Relaxed structures from a DFT study of the reaction Al(C2H5)3* → Al(C2H5)2* + C2H5* on Al/Ni-terminated NiAl(110) precovered with 4.3 CO per nm²

They can include metastable forms and reference structures, such as a clean host or a free molecule. Learned potentials proposed many of the starting structures, and made any amorphous part.

A slab (Al32C4Ni32O4), relaxed in rev-vdW-DF2 with the first 32 atoms held:
72
Lattice="9.9787 0 0 -3.3262 9.408 0 0 0 25" pbc="T T F"
Ni 0 0 6
Al 2.495 0 6
Ni 4.989 0 6
Al 7.484 0 6
Al -0.832 2.352 6
Ni 1.663 2.352 6
Al 4.158 2.352 6
Ni 6.652 2.352 6
Ni -1.663 4.704 6
Al 0.832 4.704 6
Ni 3.326 4.704 6
Al 5.821 4.704 6
Al -2.495 7.056 6
Ni 0 7.056 6
Al 2.495 7.056 6
Ni 4.989 7.056 6
Al 0.832 1.176 8.037
Ni 3.326 1.176 8.037
Al 5.821 1.176 8.037
Ni 8.316 1.176 8.037
Ni 0 3.528 8.037
Al 2.495 3.528 8.037
Ni 4.989 3.528 8.037
Al 7.484 3.528 8.037
Al -0.832 5.88 8.037
Ni 1.663 5.88 8.037
Al 4.158 5.88 8.037
Ni 6.653 5.88 8.037
Ni -1.663 8.232 8.037
Al 0.832 8.232 8.037
Ni 3.326 8.232 8.037
Al 5.821 8.232 8.037
Ni 6.656 2.367 10.005
Al 5.822 4.722 10.03
Al 7.483 7.038 10.03
Ni 6.648 9.394 10.005
Al 2.512 0.005 10.068
Ni 4.995 0.008 10.118
Ni 1.657 2.344 10.118
Al 4.14 2.347 10.068
Al -0.817 2.362 10.053
Ni -1.643 4.681 10.067
Al 0.832 4.691 10.104
Ni 3.307 4.738 10.057
Ni 0.019 7.023 10.057
Al 2.494 7.069 10.104
Ni 4.968 7.079 10.067
Al 4.143 9.398 10.053
Ni 8.315 1.176 11.925
Ni 5.004 3.582 11.95
Ni -1.679 8.178 11.95
Ni 6.652 5.88 11.978
Al 0.808 1.085 12.088
Al 5.843 1.267 12.088
Al 2.534 3.543 12.085
Al 7.441 3.536 12.136
Al -0.876 5.878 12.131
Al 4.201 5.883 12.131
Al 0.791 8.218 12.085
Al 5.863 8.225 12.136
Ni 3.326 1.177 12.223
Ni -0.017 3.436 12.19
Ni 1.662 5.88 12.2
Ni 3.342 8.324 12.19
C -0.066 3.275 13.949
C 3.386 8.483 13.95
C 3.325 1.179 13.99
C 1.661 5.879 13.969
O 3.324 1.181 15.145
O -0.111 3.152 15.098
O 1.659 5.878 15.124
O 3.427 8.604 15.098
